Relaxed structures from a DFT study of the gas-phase reaction MoH2Cp2 + Si(NH2)4 → MoH(NH2)Cp2 + SiH(NH2)3; second reactant: a molecular model of an amino group, surface modeled: silicon nitride

They can include metastable forms and fragments. Learned potentials proposed many of the starting structures.

The products' complex (10 C, 20 H, 1 Mo, 4 N and 1 Si atoms, singlet), relaxed in ωB97X-D3(BJ):
36
pbc="F F F"
Mo -1.225 0.09 0.389
C -0.213 -1.931 -0.131
H 0.751 -1.973 -0.633
C -0.409 -1.958 1.269
H 0.387 -1.946 2.008
C -1.787 -1.83 1.554
H -2.245 -1.839 2.541
C -2.467 -1.777 0.287
H -3.546 -1.761 0.153
C -1.498 -1.828 -0.759
H -1.692 -1.855 -1.829
C -2.753 1.627 1.172
H -3.195 1.613 2.166
C -3.243 0.954 -0.003
H -4.148 0.355 -0.052
C -2.397 1.28 -1.108
H -2.523 0.97 -2.143
C -1.39 2.169 -0.613
H -0.584 2.612 -1.195
C -1.631 2.385 0.764
H -1.001 2.98 1.421
H 2.468 1.551 -0.675
H 0.063 0.351 -0.619
N 2.917 -0.574 0.629
H 2.102 -0.373 1.207
H 3.348 -1.464 0.823
Si 3.083 0.208 -0.879
N 0.32 0.635 1.714
H -0.013 0.923 2.627
H 0.914 1.38 1.37
N 2.333 -0.374 -2.322
H 2.646 -1.232 -2.75
H 1.342 -0.233 -2.446
N 4.76 0.128 -1.254
H 5.088 0.437 -2.156
H 5.438 0.299 -0.529
